Relaxed surfaces of Mn3Nb6O11 (P-3m1)

Miller indices refer to the conventional cell with roughly a = 6.1 Å, c = 7.7 Å. A slab's termination, or an adsorbate's site, needn't be the most stable one. Unless it was free, the lattice is the bulk crystal's, which may come from another functional.

A (0001) slab (12 Mn, 24 Nb and 44 O atoms), relaxed in r2SCAN+U with the first 23 atoms held:
80
Lattice="6.0861 0 0 0 10.5414 0 0 0 30.0713" pbc="T T F"
Mn 6.081 10.529 6.106
Mn 6.078 3.499 7.045
Mn 3.037 8.801 7.03
O 6.079 1.582 7.52
O 1.376 9.742 7.522
O 4.699 9.744 7.524
O 1.607 4.448 7.596
O 4.464 4.447 7.595
O 3.034 6.937 7.598
O 3.031 1.761 7.851
O 6.07 7.04 7.854
Nb 3.036 3.623 8.764
Nb 1.607 6.097 8.767
Nb 4.458 6.094 8.773
Nb 1.415 0.818 8.867
Nb 4.657 0.82 8.868
Nb 6.079 8.905 8.878
O 1.493 2.632 9.972
O 4.581 2.629 9.971
O 6.08 5.258 9.962
O 1.52 7.924 9.98
O 4.549 7.928 9.981
O 3.039 10.521 9.983
Nb 6.082 1.623 11.119
Nb 1.633 4.463 11.066
Nb 4.45 4.46 11.071
Nb 3.037 6.891 11.074
Nb 1.405 9.725 11.13
Nb 4.676 9.729 11.131
O 0.003 3.525 12.266
O 3.041 3.616 12.345
O 1.607 6.094 12.35
O 4.47 6.093 12.346
O 3.044 8.763 12.29
O 1.426 0.825 12.407
O 4.653 0.828 12.412
O 6.084 8.895 12.408
Mn 6.081 7.014 13.243
Mn 3.038 1.774 13.265
Mn 6.085 0.003 13.817
Mn 3.038 5.265 13.754
Mn 6.084 3.497 14.304
Mn 3.042 8.799 14.328
O 6.081 1.654 15.224
O 1.609 4.445 15.164
O 4.47 4.442 15.159
O 3.039 6.917 15.161
O 1.43 9.718 15.221
O 4.652 9.719 15.224
O 3.033 1.745 15.304
O 6.078 7.05 15.281
Nb 1.631 6.088 16.441
Nb 4.446 6.083 16.44
Nb 1.404 0.808 16.505
Nb 4.672 0.812 16.498
Nb 3.04 3.648 16.45
Nb 0 8.922 16.496
O 3.042 0.013 17.608
O 1.543 2.64 17.598
O 4.539 2.641 17.6
O 6.084 5.293 17.59
O 1.515 7.888 17.592
O 4.573 7.885 17.588
Nb 1.622 4.454 18.703
Nb 4.465 4.451 18.703
Nb 3.044 6.909 18.693
Nb 0 1.649 18.805
Nb 1.431 9.716 18.805
Nb 4.666 9.719 18.794
O 0.007 3.511 19.719
O 3.055 8.775 19.717
O 1.428 0.824 19.976
O 4.658 0.826 19.972
O 1.661 6.071 20.048
O 4.423 6.068 20.048
O 0.004 8.876 19.97
O 3.043 3.689 20.051
Mn 3.044 1.772 20.527
Mn 6.084 7.012 20.537
Mn 3.04 5.281 21.464
